Relaxed surfaces of NdAg2Zn3 (P6/mmm)

Miller indices refer to the conventional cell with roughly a = 5.4 Å, c = 4.5 Å. A slab's termination, or an adsorbate's site, needn't be the most stable one. Unless it was free, the lattice is the bulk crystal's, which may come from another functional.

A (0001) slab (4 Ag, 2 Nd and 6 Zn atoms), relaxed in RPBE with the first 6 atoms held:
12
Lattice="5.4973 0 0 -2.7486 4.7608 0 0 0 22.3666" pbc="T T F"
Zn 2.749 0 6.476
Zn -1.374 2.38 6.476
Zn 1.374 2.38 6.476
Nd 0 0 8.792
Ag 2.749 1.587 8.792
Ag 0 3.174 8.792
Zn 2.749 0 11.059
Zn -1.374 2.38 11.059
Zn 1.374 2.38 11.059
Nd 0 0 12.819
Ag 2.749 1.587 13.441
Ag 0 3.174 13.441

A (0001) slab with CO added as an adsorbate (4 Ag, 1 C, 2 Nd, 1 O and 6 Zn atoms), relaxed in RPBE with the first 6 atoms held:
14
Lattice="5.4973 0 0 -2.7486 4.7608 0 0 0 22.3666" pbc="T T F"
Zn 2.749 0 6.476
Zn -1.374 2.38 6.476
Zn 1.374 2.38 6.476
Nd 0 0 8.792
Ag 2.749 1.587 8.792
Ag 0 3.174 8.792
Zn 1.373 2.378 11.075
Zn 4.123 2.379 11.076
Zn -0.002 4.759 11.076
Nd 2.748 4.759 12.815
Ag 2.747 1.586 13.48
Ag 0 3.172 13.481
C 0.002 0.007 15.451
O 0.004 0.013 16.601
